Relaxed point defects in LuBiO3 (R3c)

Each is one defect in a periodic cell, named by the atoms that it adds and removes. Nearby atoms may have rearranged, and its site needn't be the most stable one. Unless it was free, the lattice is the bulk crystal's, which may come from another functional.

One O vacancy (Bi12Lu12O35), relaxed in r2SCAN:
59
Lattice="5.955 -6.8763 -4.9649 -5.955 -6.8763 -4.9649 8.9325 22.3479 4.9649" pbc="T T T"
O 1.377 -8.844 -8.395
Lu 0.068 -10.248 -7.535
Lu 2.975 -5.178 -7.484
Bi -2.962 -8.64 -6.783
Bi 3 -8.603 -6.816
O 1.892 -6.424 -5.911
O -1.385 -5.463 -5.858
O 4.554 -5.454 -5.854
O 2.399 -3.657 -5.851
O 5.365 1.521 -5.872
O 4.942 -1.279 -5.823
Lu 2.995 -1.757 -4.983
Lu 5.909 3.454 -5.036
Bi -2.947 -5.157 -4.318
Bi 2.906 -5.212 -4.321
Bi 0.044 -0.037 -4.316
Bi 5.971 0.035 -4.311
O -1.935 -2.941 -3.409
O 1.375 -2.01 -3.399
O -2.402 -0.198 -3.384
O 7.018 2.203 -3.411
O 4.348 3.077 -3.413
O 6.497 4.953 -3.403
O 4.13 7.579 -3.369
O 7.343 8.264 -3.38
O 9.426 10.136 -3.357
O 3.992 -3.052 -3.329
O 3.535 -0.241 -3.348
O 1.04 2.192 -3.339
O 9.985 7.363 -3.343
Lu -0.01 -3.411 -2.538
Lu 2.974 1.676 -2.504
Lu 5.936 6.863 -2.519
Bi 5.959 3.411 -1.868
Bi 2.998 8.659 -1.885
Bi 0.015 3.415 -1.763
Bi 8.927 8.559 -1.836
O 10.528 11.719 -1.014
O 8.304 13.519 -0.968
O 1.927 0.487 -0.862
O 2.419 3.256 -0.903
O 4.943 5.631 -0.889
O 1.607 6.645 -0.877
O 7.602 6.568 -0.9
O 5.467 8.402 -0.87
O 1.873 10.852 -0.918
O 4.547 11.691 -0.902
Lu 2.992 5.183 -0.075
Lu 8.915 15.389 -0.056
Lu -0.008 0.023 -0.015
Lu 5.842 10.277 0.067
Bi 8.758 11.769 0.565
Bi 2.904 12.045 0.627
O 9.41 17.07 1.514
O 4.345 10.021 1.61
O 6.46 11.815 1.628
O 7.334 15.183 1.581
Lu 5.974 13.745 2.468
O 8.374 20.463 4.066
